Relaxed structures from a DFT study of the aqueous equilibrium [Fe(H2O)6]³⁺ + C6H5O⁻ ⇌ [Fe(C6H5O)(H2O)5]²⁺ + H2O; ligand, in any protonation state: phenolate

They can include metastable forms and fragments. Learned potentials proposed many of the starting structures.

A dissolved species (6 C, 1 Fe, 15 H and 6 O atoms, charge +2, sextet), relaxed in B3LYP-D4 in a continuum of water:
28
pbc="F F F"
Fe 1.372 0.568 -0.414
O -0.147 0.273 0.646
C -1.292 -0.36 0.72
C -1.709 -1.259 -0.3
C -2.93 -1.911 -0.189
C -3.757 -1.688 0.925
C -3.352 -0.802 1.938
C -2.134 -0.141 1.845
H -1.055 -1.422 -1.158
H -3.249 -2.601 -0.974
H -4.717 -2.204 1.004
H -3.998 -0.631 2.802
H -1.8 0.551 2.621
O 1.314 2.671 -0.129
O 3.058 0.875 -1.68
O 0.234 0.775 -2.201
O 2.731 0.39 1.211
O 1.66 -1.49 -0.859
H 2.579 -1.796 -0.935
H 2.368 0.575 2.094
H 0.584 1.36 -2.893
H 0.871 2.98 0.679
H 3.202 1.767 -2.036
H -0.696 1.028 -2.077
H 3.924 0.571 -1.363
H 1.215 -2.116 -0.264
H 2.164 3.142 -0.163
H 3.557 0.898 1.151

A dissolved species (6 C, 1 Fe, 15 H and 6 O atoms, charge +2, sextet), relaxed in B3LYP-D4 in a continuum of water:
28
pbc="F F F"
Fe 1.04 0.078 -1.067
O 0.338 0.238 0.667
C -0.732 0.06 1.405
C -1.961 -0.38 0.84
C -3.073 -0.551 1.654
C -2.992 -0.296 3.034
C -1.781 0.139 3.599
C -0.659 0.32 2.801
H -2.01 -0.573 -0.232
H -4.017 -0.887 1.218
H -3.871 -0.434 3.667
H -1.722 0.338 4.672
H 0.291 0.658 3.22
O -0.602 1.025 -1.978
O 0.138 -1.823 -1.428
O 1.792 -0.124 -3.07
O 2.789 -0.881 -0.395
O 2.087 1.938 -0.974
H -0.463 1.505 -2.812
H -1.164 1.589 -1.421
H 0.729 -2.584 -1.296
H -0.257 -1.947 -2.307
H 2.377 0.586 -3.382
H 2.239 -0.957 -3.293
H 3.069 -0.721 0.522
H 3.59 -0.814 -0.942
H 3.05 1.887 -1.1
H 1.776 2.613 -1.601

A dissolved species (6 C, 1 Fe, 15 H and 6 O atoms, charge +2, sextet), relaxed in B3LYP-D4 in a continuum of water:
28
pbc="F F F"
Fe 0.852 0.334 -1.176
O 0.446 0.103 0.642
C -0.486 -0.266 1.488
C -0.204 -0.244 2.881
C -1.18 -0.626 3.792
C -2.448 -1.033 3.345
C -2.736 -1.055 1.97
C -1.773 -0.679 1.042
H 0.788 0.076 3.207
H -0.959 -0.609 4.863
H -3.212 -1.331 4.067
H -3.725 -1.369 1.626
H -1.983 -0.689 -0.028
O -0.952 1.331 -1.591
O -0.037 -1.506 -1.789
O 1.256 0.596 -3.273
O 2.718 -0.622 -1.007
O 1.844 2.203 -0.875
H -0.981 1.969 -2.323
H -1.436 1.73 -0.849
H 0.593 -2.231 -1.938
H -0.584 -1.463 -2.592
H 1.788 1.372 -3.515
H 1.652 -0.156 -3.744
H 3.138 -0.645 -0.131
H 3.416 -0.388 -1.641
H 2.779 2.232 -1.142
H 1.424 2.966 -1.307

A dissolved species (6 C, 1 Fe, 15 H and 6 O atoms, charge +2, sextet), relaxed in B3LYP-D4 in a continuum of water:
28
pbc="F F F"
Fe -0.513 -1.355 -0.665
O 0.676 -0.212 0.216
C 0.909 0.985 0.698
C -0.019 2.049 0.526
C 0.264 3.304 1.05
C 1.461 3.529 1.751
C 2.383 2.483 1.925
C 2.119 1.222 1.406
H -0.943 1.862 -0.024
H -0.45 4.12 0.916
H 1.675 4.519 2.161
H 3.313 2.662 2.47
H 2.822 0.395 1.53
O -1.974 -2.584 -1.638
O -0.121 -2.968 0.649
O 0.932 -2.3 -1.932
O -2.183 -0.741 0.477
O -0.878 -0.034 -2.272
H 0.015 -2.741 1.584
H 1.73 -2.632 -1.486
H -2.468 -3.208 -1.081
H -3.054 -0.733 0.043
H -1.747 -0.077 -2.705
H -2.113 0.1 0.959
H -0.685 0.909 -2.139
H -0.753 -3.706 0.639
H 1.251 -1.748 -2.666
H -1.649 -3.102 -2.393

A dissolved species (6 C, 1 Fe, 15 H and 6 O atoms, charge +2, sextet), relaxed in B3LYP-D4 in a continuum of water:
28
pbc="F F F"
Fe -1.346 -0.188 -0.839
O 0.169 -0.711 0.125
C 1.233 -0.342 0.797
C 2.132 -1.336 1.269
C 3.264 -0.965 1.983
C 3.525 0.391 2.243
C 2.641 1.38 1.782
C 1.504 1.028 1.065
H 1.91 -2.384 1.056
H 3.954 -1.731 2.344
H 4.418 0.677 2.805
H 2.847 2.434 1.987
H 0.809 1.787 0.701
O -3.029 0.516 -1.961
O -2.054 1.128 0.653
O -1.022 -1.636 -2.35
O -2.686 -1.638 -0.008
O -0.327 1.303 -1.938
H -2.945 0.55 -2.928
H -3.875 0.073 -1.782
H -1.415 1.476 1.297
H -2.596 1.883 0.368
H -1.457 -1.486 -3.205
H -0.096 -1.851 -2.55
H -2.394 -2.563 -0.072
H -2.905 -1.494 0.928
H 0.549 1.577 -1.621
H -0.807 2.121 -2.149

A dissolved species with 12 outer waters (6 C, 1 Fe, 39 H and 18 O atoms, charge +2, sextet), relaxed in B3LYP-D4 in a continuum of water:
64
pbc="F F F"
Fe -0.027 -0.032 -0.374
O -1.465 -0.419 0.749
C -2.665 -0.967 0.816
C -3.251 -1.619 -0.297
C -4.518 -2.188 -0.181
C -5.223 -2.12 1.029
C -4.648 -1.473 2.134
C -3.383 -0.901 2.036
H -2.697 -1.668 -1.234
H -4.963 -2.69 -1.043
H -6.216 -2.569 1.112
H -5.194 -1.417 3.079
H -2.922 -0.395 2.886
O 0.016 1.962 0.293
O 1.731 0.408 -1.576
O -1.156 0.492 -2.046
O 1.351 -0.561 1.158
O 0.033 -1.989 -1.153
H 0.674 -2.118 -1.898
H 1.014 -0.361 2.077
H -0.951 0.044 -2.916
H -0.366 2.059 1.223
H 1.69 1.288 -2.036
H -1.194 1.465 -2.206
H 2.539 0.455 -1.013
H 0.251 -2.642 -0.446
H 0.897 2.415 0.292
H 2.238 -0.135 1.066
O -0.979 3.204 -1.967
H -0.803 3.023 -1.018
H -1.669 3.884 -2.004
O -0.776 -2.729 3.491
H -0.505 -3.314 4.214
H -0.28 -3.049 2.702
O -0.626 -0.816 -4.306
H 0.252 -1.216 -4.094
H -0.471 -0.246 -5.075
O -0.988 2.096 2.708
H -0.604 1.291 3.123
H -0.651 2.858 3.232
O 1.661 2.918 -2.592
H 0.712 3.181 -2.562
H 1.998 3.173 -3.464
O 0.704 -3.256 1.179
H 1.365 -3.964 1.223
H 1.203 -2.414 1.271
O 0.27 -0.226 3.579
H -0.145 -1.126 3.651
H 0.881 -0.154 4.328
O 1.683 -1.798 -3.258
H 2.465 -2.314 -3.569
H 2.011 -0.988 -2.813
O 3.57 0.775 0.417
H 3.38 1.742 0.4
H 4.529 0.668 0.501
O -0.101 4.288 4.17
H 0.864 4.334 4.253
H -0.344 5.12 3.732
O 3.766 -3.315 -4.198
H 4.409 -2.819 -4.729
H 4.299 -3.742 -3.508
O 2.431 3.207 0.028
H 2.574 4.1 0.373
H 2.322 3.298 -0.947

A dissolved species with 12 outer waters (6 C, 29 H and 13 O atoms, charge -1, singlet), relaxed in B3LYP-D4 in a continuum of water:
48
pbc="F F F"
O 0.567 -0.286 0.222
C 1.581 -0.24 1.093
C 1.428 -0.716 2.416
C 2.485 -0.65 3.327
C 3.723 -0.113 2.95
C 3.887 0.357 1.641
C 2.836 0.296 0.722
H 0.465 -1.138 2.715
H 2.34 -1.025 4.344
H 4.547 -0.062 3.666
H 4.847 0.778 1.329
H 2.969 0.664 -0.298
O -1.946 0.038 1.047
H -2.257 0.743 0.438
H -0.993 -0.114 0.775
O -0.167 -2.908 -2.736
H -0.108 -3.023 -1.754
H 0.231 -2.023 -2.871
O 0.785 -0.262 -2.447
H 0.781 -0.288 -1.449
H 1.211 0.595 -2.665
O -2.485 1.968 -0.909
H -3.24 2.545 -1.093
H -2.346 1.411 -1.724
O 1.645 2.406 -2.666
H 2.571 2.586 -2.449
H 1.156 2.504 -1.81
O 0.204 2.368 -0.329
H 0.335 1.399 -0.157
H -0.752 2.427 -0.549
O -2.935 -2.404 0.167
H -3.005 -2.334 -0.81
H -2.682 -1.501 0.473
O 0.38 3.155 2.369
H 0.343 2.927 1.414
H -0.228 2.507 2.788
O -0.155 -2.921 0.014
H 0.124 -1.974 0.102
H -1.129 -2.881 0.142
O -1.869 0.387 -2.99
H -0.919 0.17 -2.819
H -2.323 -0.482 -2.922
O -2.801 -2.226 -2.644
H -3.355 -2.702 -3.281
H -1.876 -2.568 -2.772
O -1.396 1.234 3.458
H -0.837 0.594 3.922
H -1.637 0.782 2.609

A dissolved species (6 C, 1 Fe, 15 H and 6 O atoms, charge +2, sextet), relaxed in B3LYP-D4 in a continuum of water:
28
pbc="F F F"
Fe 0.182 -1.457 -0.487
O -0.493 -0.013 0.499
C -0.424 1.28 0.701
C 0.494 2.094 -0.02
C 0.538 3.462 0.22
C -0.317 4.046 1.17
C -1.226 3.248 1.886
C -1.286 1.879 1.66
H 1.151 1.625 -0.753
H 1.244 4.086 -0.334
H -0.275 5.122 1.353
H -1.889 3.706 2.623
H -1.985 1.241 2.205
O 0.331 -2.729 1.209
O 0.157 -0.4 -2.332
O -1.746 -2.242 -0.909
O 0.989 -3.06 -1.638
O 2.209 -0.874 -0.218
H -0.242 -2.51 1.963
H 0.219 -3.682 1.056
H -0.382 0.408 -2.352
H -0.076 -0.9 -3.132
H -1.824 -3.207 -0.992
H -2.46 -1.967 -0.31
H 1.451 -3.768 -1.159
H 0.403 -3.504 -2.272
H 2.382 -0.304 0.55
H 2.875 -1.58 -0.187

A dissolved species (6 C, 1 Fe, 15 H and 6 O atoms, charge +2, sextet), relaxed in B3LYP-D4 in a continuum of water:
28
pbc="F F F"
Fe 0.618 -1.242 0.7
O -0.195 -0.244 -0.661
C -0.695 0.922 -0.992
C -0.697 2.011 -0.077
C -1.235 3.233 -0.462
C -1.776 3.399 -1.748
C -1.777 2.327 -2.656
C -1.244 1.098 -2.291
H -0.272 1.866 0.917
H -1.236 4.069 0.242
H -2.196 4.364 -2.042
H -2.199 2.46 -3.656
H -1.235 0.252 -2.981
O 1.522 -2.34 2.284
O -0.731 -0.559 2.194
O 2.067 -2.081 -0.616
O 1.965 0.307 1.255
O -0.605 -2.943 0.354
H -0.997 -3.006 -0.534
H -1.587 -0.236 1.867
H 2.381 -1.497 -1.326
H 1.017 -3.075 2.671
H 2.842 0.038 1.574
H -0.207 -3.812 0.531
H 2.864 -2.461 -0.21
H 2.424 -2.675 2.151
H 2.118 0.997 0.589
H -0.933 -1.172 2.92

A dissolved species (6 C, 1 Fe, 15 H and 6 O atoms, charge +2, sextet), relaxed in B3LYP-D4 in a continuum of water:
28
pbc="F F F"
Fe -0.724 -1.251 -0.68
O 0.27 0.332 -0.606
C 0.776 1.284 0.141
C 0.469 1.384 1.525
C 1.025 2.406 2.284
C 1.891 3.341 1.693
C 2.198 3.249 0.325
C 1.65 2.236 -0.451
H -0.205 0.651 1.973
H 0.787 2.482 3.348
H 2.324 4.141 2.297
H 2.872 3.978 -0.132
H 1.877 2.146 -1.515
O -1.818 -0.794 -2.462
O -1.814 -3.092 -0.631
O 0.652 -2.175 -1.998
O 0.22 -2.085 1.019
O -2.384 -0.478 0.37
H -2.439 -0.05 -2.383
H -1.278 -0.605 -3.248
H -1.301 -3.916 -0.673
H -2.518 -3.183 -1.295
H 0.635 -3.145 -2.043
H 1.584 -1.924 -1.889
H 0.708 -1.483 1.606
H -0.306 -2.661 1.599
H -2.906 -1.098 0.906
H -2.245 0.31 0.921

A dissolved species (6 C, 1 Fe, 15 H and 6 O atoms, charge +2, sextet), relaxed in B3LYP-D4 in a continuum of water:
28
pbc="F F F"
Fe 0.233 -1.179 1.052
O -0.518 0.383 0.353
C -0.567 1.242 -0.637
C 0.192 1.049 -1.825
C 0.112 1.979 -2.854
C -0.713 3.109 -2.729
C -1.466 3.306 -1.559
C -1.4 2.387 -0.52
H 0.828 0.166 -1.909
H 0.694 1.828 -3.766
H -0.77 3.835 -3.543
H -2.107 4.186 -1.465
H -1.977 2.521 0.398
O -1.582 -2.002 1.835
O 1.193 -2.951 1.784
O 2.213 -0.655 0.515
O -0.137 -2.338 -0.672
O 0.459 -0.346 2.985
H 2.8 -1.36 0.194
H 0.611 -3.609 2.2
H -2.058 -1.431 2.461
H -0.23 -1.88 -1.523
H 0.609 0.613 3.03
H -2.236 -2.258 1.163
H 0.439 -3.104 -0.833
H 1.936 -2.829 2.398
H 2.323 0.09 -0.1
H 1.121 -0.754 3.567

A dissolved species with 12 outer waters (6 C, 1 Fe, 39 H and 18 O atoms, charge +2, sextet), relaxed in B3LYP-D4 in a continuum of water:
64
pbc="F F F"
Fe 0.346 0.234 0.128
O -0.422 1.289 -1.2
C -0.942 2.464 -1.506
C -1.388 3.36 -0.503
C -1.939 4.587 -0.866
C -2.053 4.947 -2.216
C -1.612 4.062 -3.212
C -1.063 2.83 -2.868
H -1.296 3.07 0.544
H -2.283 5.273 -0.088
H -2.485 5.912 -2.492
H -1.7 4.339 -4.266
H -0.716 2.13 -3.631
O 1.374 -1.027 1.54
O -1.198 0.5 1.517
O 2.028 -0.087 -1.124
O 1.298 1.893 1.036
O -0.632 -1.462 -0.634
H -0.741 -1.519 -1.622
H -2.061 0.297 1.088
H 1.793 -0.177 -2.096
H 0.854 -1.714 2.036
H 1.738 1.68 1.893
H -0.487 -2.379 -0.275
H 2.587 -0.863 -0.87
H 2.13 -1.51 1.114
H 1.998 2.26 0.435
H -1.213 0.049 2.404
O 2.17 -4.575 -0.505
H 1.252 -4.404 -0.183
H 2.076 -4.766 -1.45
O -3.19 -0.427 -0.151
H -2.431 -1.028 -0.322
H -3.895 -0.989 0.205
O -1.12 -1.356 -3.265
H -1.341 -2.173 -3.737
H -1.957 -0.819 -3.229
O -1.315 -0.679 3.928
H -0.706 -0.189 4.548
H -2.194 -0.663 4.336
O 1.316 -0.193 -3.667
H 0.424 -0.618 -3.637
H 1.856 -0.766 -4.232
O 2.283 0.817 3.348
H 3.236 0.8 3.523
H 2.089 0.011 2.812
O -3.337 0.151 -2.88
H -4.154 -0.2 -3.266
H -3.425 0.002 -1.91
O 3.267 -2.184 0.024
H 2.945 -3.097 -0.212
H 4.207 -2.263 0.247
O -0.057 -2.838 2.951
H 0.44 -3.294 3.646
H -0.612 -2.153 3.407
O 0.505 0.606 5.43
H 0.232 1.495 5.706
H 1.197 0.75 4.739
O -0.312 -3.881 0.462
H -1.062 -4.486 0.354
H -0.301 -3.622 1.416
O 3.069 2.491 -0.907
H 2.923 1.544 -1.124
H 4.008 2.561 -0.676
